Relaxed structures from a DFT study of CoH(PF3)2 adsorbed on Al/Co-terminated CoAl(110)

They can include metastable forms and reference structures, such as a clean host or a free molecule. Learned potentials proposed many of the starting structures, and made any amorphous part.

A slab (Al32Co33F6HP2), relaxed in rev-vdW-DF2 with the first 32 atoms held:
74
Lattice="9.8332 0 0 -3.2777 9.2708 0 0 0 25" pbc="T T F"
Al 0 0 6
Co 2.458 0 6
Al 4.917 0 6
Co 7.375 0 6
Co -0.819 2.318 6
Al 1.639 2.318 6
Co 4.097 2.318 6
Al 6.555 2.318 6
Al -1.639 4.635 6
Co 0.819 4.635 6
Al 3.278 4.635 6
Co 5.736 4.635 6
Co -2.458 6.953 6
Al 0 6.953 6
Co 2.458 6.953 6
Al 4.917 6.953 6
Co 0.819 1.159 8.007
Al 3.278 1.159 8.007
Co 5.736 1.159 8.007
Al 8.194 1.159 8.007
Al 0 3.477 8.007
Co 2.458 3.477 8.007
Al 4.917 3.477 8.007
Co 7.375 3.477 8.007
Co -0.819 5.794 8.007
Al 1.639 5.794 8.007
Co 4.097 5.794 8.007
Al 6.555 5.794 8.007
Al -1.639 8.112 8.007
Co 0.819 8.112 8.007
Al 3.278 8.112 8.007
Co 5.736 8.112 8.007
Co 7.363 0.017 10.019
Al 9.83 0.003 10.021
Al 1.641 2.319 10.01
Co 4.109 2.313 10.01
Al 6.559 2.329 10.031
Co 9.006 2.321 10.016
Al -1.638 4.639 10.01
Co 0.818 4.638 9.994
Al 3.278 4.633 10.016
Co 5.74 4.633 10.005
Co -2.458 6.954 9.993
Al -0.003 6.951 10.01
Co 2.453 6.951 9.994
Al 4.913 6.956 10.009
Co -0.821 9.266 9.994
Al 1.632 9.262 10.009
Co 0.838 1.165 11.936
Co 2.463 3.471 11.933
Co -0.824 5.79 11.928
Co 4.098 5.795 11.932
Co 0.81 8.099 11.928
Co 5.734 8.097 11.932
Co 5.733 1.157 11.978
Co 7.371 3.478 12
Al 3.277 1.163 12.12
Al 0.014 3.473 12.125
Al 1.643 5.785 12.137
Al 6.545 5.796 12.126
Al -1.648 8.113 12.136
Al 3.279 8.101 12.119
Al 8.235 1.138 12.215
Al 4.911 3.491 12.186
H 5.4 1.29 13.538
Co 6.744 2.184 13.928
F 7.06 5.22 14.941
P 7.577 3.714 15.011
F -0.695 4.016 15.03
F 3.269 8.545 15.151
P 6.804 0.813 15.462
F 8.131 0.627 16.298
F 7.429 3.599 16.591
F 5.798 0.933 16.674

A slab (Al32Co33F6HP2), relaxed in rev-vdW-DF2 with the first 32 atoms held:
74
Lattice="9.8332 0 0 -3.2777 9.2708 0 0 0 25" pbc="T T F"
Al 0 0 6
Co 2.458 0 6
Al 4.917 0 6
Co 7.375 0 6
Co -0.819 2.318 6
Al 1.639 2.318 6
Co 4.097 2.318 6
Al 6.555 2.318 6
Al -1.639 4.635 6
Co 0.819 4.635 6
Al 3.278 4.635 6
Co 5.736 4.635 6
Co -2.458 6.953 6
Al 0 6.953 6
Co 2.458 6.953 6
Al 4.917 6.953 6
Co 0.819 1.159 8.007
Al 3.278 1.159 8.007
Co 5.736 1.159 8.007
Al 8.194 1.159 8.007
Al 0 3.477 8.007
Co 2.458 3.477 8.007
Al 4.917 3.477 8.007
Co 7.375 3.477 8.007
Co -0.819 5.794 8.007
Al 1.639 5.794 8.007
Co 4.097 5.794 8.007
Al 6.555 5.794 8.007
Al -1.639 8.112 8.007
Co 0.819 8.112 8.007
Al 3.278 8.112 8.007
Co 5.736 8.112 8.007
Co 7.366 0.01 10.009
Al 9.831 0 10.016
Al 1.642 2.315 10.009
Co 4.117 2.312 10.019
Al 6.564 2.325 10.031
Co 9.01 2.321 10.005
Al -1.637 4.637 10.01
Co 0.819 4.636 9.994
Al 3.281 4.633 10.022
Co 5.742 4.629 10.016
Al -0.002 6.949 10.01
Co -2.455 6.952 9.995
Co 2.454 6.95 9.994
Al 4.916 6.955 10.01
Co -0.82 9.265 9.994
Al 1.633 9.261 10.009
Co 0.82 1.16 11.932
Co 2.444 3.47 11.932
Co -0.822 5.79 11.928
Co 4.096 5.815 11.936
Co 0.809 8.098 11.928
Co 5.728 8.115 11.933
Co 5.734 1.155 11.978
Co 7.376 3.473 12.001
Al 3.267 1.157 12.119
Al 0.004 3.468 12.127
Al 1.642 5.786 12.136
Al 6.547 5.806 12.125
Al -1.649 8.113 12.137
Al 3.282 8.113 12.12
Al 8.209 1.159 12.186
Al 4.882 3.508 12.215
H 5.974 0.88 13.533
Co 6.361 2.449 13.928
F -0.725 3.772 14.949
P 7.516 3.751 15.013
F 7.274 5.323 15.025
F 3.687 1.277 15.143
P 5.046 2.042 15.458
F 4.416 3.228 16.29
F 7.451 3.578 16.593
F 5.496 1.139 16.673

A slab (Al32Co33F6HP2), relaxed in rev-vdW-DF2 with the first 32 atoms held:
74
Lattice="9.8332 0 0 -3.2777 9.2708 0 0 0 25" pbc="T T F"
Al 0 0 6
Co 2.458 0 6
Al 4.917 0 6
Co 7.375 0 6
Co -0.819 2.318 6
Al 1.639 2.318 6
Co 4.097 2.318 6
Al 6.555 2.318 6
Al -1.639 4.635 6
Co 0.819 4.635 6
Al 3.278 4.635 6
Co 5.736 4.635 6
Co -2.458 6.953 6
Al 0 6.953 6
Co 2.458 6.953 6
Al 4.917 6.953 6
Co 0.819 1.159 8.007
Al 3.278 1.159 8.007
Co 5.736 1.159 8.007
Al 8.194 1.159 8.007
Al 0 3.477 8.007
Co 2.458 3.477 8.007
Al 4.917 3.477 8.007
Co 7.375 3.477 8.007
Co -0.819 5.794 8.007
Al 1.639 5.794 8.007
Co 4.097 5.794 8.007
Al 6.555 5.794 8.007
Al -1.639 8.112 8.007
Co 0.819 8.112 8.007
Al 3.278 8.112 8.007
Co 5.736 8.112 8.007
Al 0.002 0.002 9.994
Co 2.456 0.002 9.986
Al 4.919 0 10.01
Al 1.632 2.325 10.005
Co 4.105 2.308 10
Al 6.545 2.304 10.034
Co 8.997 2.338 10.008
Al 3.272 4.635 10.002
Co 5.755 4.628 10.029
Co 0.804 4.651 10.002
Co -2.441 6.936 10.013
Al 4.924 6.946 10.009
Al 0.005 6.964 9.969
Co 2.463 6.97 10.016
Co 4.083 9.261 10.03
Al 8.188 4.632 10.053
Co 0.807 1.175 11.921
Co 2.433 3.478 11.924
Co 4.082 5.787 11.923
Co 0.758 8.111 11.872
Co 5.742 8.128 11.899
Co 5.627 1.16 11.961
Co -0.746 5.861 11.969
Al 8.236 1.148 12.07
Al 3.209 1.174 12.117
Co 7.329 3.39 12.09
Al 4.858 3.486 12.091
Al 1.666 5.775 12.112
Al -1.683 8.132 12.119
Al 0.001 3.493 12.16
Al 6.52 5.828 12.201
Al 3.338 8.065 12.233
H -0.512 6.168 13.522
F 2.894 9.168 13.573
Co -1.75 5.093 13.91
P 7.129 3.3 14.17
F 5.709 3.18 14.914
F 7.825 2.156 15.051
P 7.65 5.974 15.693
F -1.957 7.536 15.824
F 6.177 5.927 16.254
F -1.436 5.533 17.013

A slab (Al32Co33F6HP2), relaxed in rev-vdW-DF2 with the first 32 atoms held:
74
Lattice="9.8332 0 0 -3.2777 9.2708 0 0 0 25" pbc="T T F"
Al 0 0 6
Co 2.458 0 6
Al 4.917 0 6
Co 7.375 0 6
Co -0.819 2.318 6
Al 1.639 2.318 6
Co 4.097 2.318 6
Al 6.555 2.318 6
Al -1.639 4.635 6
Co 0.819 4.635 6
Al 3.278 4.635 6
Co 5.736 4.635 6
Co -2.458 6.953 6
Al 0 6.953 6
Co 2.458 6.953 6
Al 4.917 6.953 6
Co 0.819 1.159 8.007
Al 3.278 1.159 8.007
Co 5.736 1.159 8.007
Al 8.194 1.159 8.007
Al 0 3.477 8.007
Co 2.458 3.477 8.007
Al 4.917 3.477 8.007
Co 7.375 3.477 8.007
Co -0.819 5.794 8.007
Al 1.639 5.794 8.007
Co 4.097 5.794 8.007
Al 6.555 5.794 8.007
Al -1.639 8.112 8.007
Co 0.819 8.112 8.007
Al 3.278 8.112 8.007
Co 5.736 8.112 8.007
Al 0.01 0.006 10.036
Co 2.458 0.002 10.006
Al 4.923 0.002 10.007
Al 1.636 2.316 10.026
Co 4.078 2.324 10.002
Al 6.543 2.311 9.999
Co 9.003 2.309 9.983
Co 0.823 4.635 9.992
Al 3.273 4.633 10.037
Co 5.729 4.639 9.998
Al 8.185 4.645 10.023
Co -2.442 6.952 10.015
Al 0.002 6.951 10.033
Co 2.466 6.953 10
Al 4.925 6.958 10.016
Co 4.105 9.268 9.989
Co 5.739 1.165 11.932
Co 7.3 3.448 11.921
Co 4.127 5.811 11.948
Co 0.833 8.147 11.934
Co 5.749 8.113 11.949
Co 0.842 1.186 11.998
Al -0.131 3.448 11.985
Co 2.43 3.452 12.029
Co -0.798 5.782 11.998
Al 3.31 1.148 12.121
Al 8.185 1.138 12.134
Al 4.888 3.463 12.109
Al 6.571 5.797 12.119
Al 1.66 5.87 12.103
Al 3.292 8.141 12.129
Al -1.628 8.121 12.155
H 1.363 2.73 13.131
Co 1.031 4.393 13.812
F 7.832 4.524 14.909
F 3.794 5.579 14.872
P 2.657 4.483 15.082
P -0.486 4.985 15.08
F 3.615 3.23 15.265
F -0.768 6.523 15.341
F -0.37 4.553 16.599
F 2.436 4.77 16.621

A slab (Al32Co33F6HP2), relaxed in rev-vdW-DF2 with the first 32 atoms held:
74
Lattice="9.8332 0 0 -3.2777 9.2708 0 0 0 25" pbc="T T F"
Al 0 0 6
Co 2.458 0 6
Al 4.917 0 6
Co 7.375 0 6
Co -0.819 2.318 6
Al 1.639 2.318 6
Co 4.097 2.318 6
Al 6.555 2.318 6
Al -1.639 4.635 6
Co 0.819 4.635 6
Al 3.278 4.635 6
Co 5.736 4.635 6
Co -2.458 6.953 6
Al 0 6.953 6
Co 2.458 6.953 6
Al 4.917 6.953 6
Co 0.819 1.159 8.007
Al 3.278 1.159 8.007
Co 5.736 1.159 8.007
Al 8.194 1.159 8.007
Al 0 3.477 8.007
Co 2.458 3.477 8.007
Al 4.917 3.477 8.007
Co 7.375 3.477 8.007
Co -0.819 5.794 8.007
Al 1.639 5.794 8.007
Co 4.097 5.794 8.007
Al 6.555 5.794 8.007
Al -1.639 8.112 8.007
Co 0.819 8.112 8.007
Al 3.278 8.112 8.007
Co 5.736 8.112 8.007
Co 2.435 0.011 10.006
Co -0.811 2.315 9.995
Al 1.638 2.32 10.037
Co 4.095 2.319 10.001
Al 6.559 2.317 10.03
Al -1.636 4.634 10.031
Co 0.829 4.642 9.996
Al 3.287 4.639 10.014
Co 5.754 4.626 10.009
Al 4.918 6.946 10.014
Al 0 6.962 10.004
Co 2.46 6.951 9.987
Co 7.373 6.952 10.001
Al 1.628 9.266 10.01
Co 4.089 9.266 9.996
Al 6.548 9.265 10.031
Co 5.683 1.142 11.934
Co 2.491 3.505 11.944
Co -0.809 5.848 11.932
Co 4.109 5.793 11.941
Co 0.805 8.113 11.932
Co 5.72 8.068 11.944
Co 0.789 1.133 12.024
Co 7.392 3.458 11.991
Al 3.249 1.146 12.116
Al 8.137 1.105 12.055
Al 4.93 3.485 12.115
Al 0.018 3.566 12.071
Al 1.655 5.827 12.13
Al 6.569 5.782 12.148
Al -1.639 8.12 12.137
Al 3.253 8.09 12.126
H 0.554 0.959 13.606
Co -0.538 2.183 13.862
F 6.247 1.707 14.843
F 2.357 3.082 14.88
P 7.619 2.497 15.023
P 0.798 3.01 15.198
F 7.003 3.942 15.228
F 0.624 4.509 15.677
F 7.791 2.153 16.561
F 0.937 2.35 16.626
